Relaxed structures from a DFT study of gaseous SiHCl3; name: trichlorosilane (TCS)

They can include metastable forms and fragments. An ion may have rearranged or come apart. Learned potentials proposed many of the starting structures.

The cation of SiHCl3 (3 Cl, 1 H and 1 Si atoms, charge +1, doublet), relaxed in ωB97X-D3(BJ):
5
pbc="F F F"
Si 0.178 -0.242 0.061
H 1.227 -0.95 -0.661
Cl 0.357 1.832 -0.103
Cl -0.308 -0.867 1.857
Cl -1.454 0.227 -1.154

The anion of SiHCl3 (3 Cl, 1 H and 1 Si atoms, charge -1, doublet), relaxed in ωB97X-D3(BJ):
5
pbc="F F F"
Si -0.253 -0.136 0.07
H 0.802 -0.978 -0.551
Cl 0.628 1.789 0.163
Cl 0.231 -0.808 2.183
Cl -1.408 0.134 -1.865
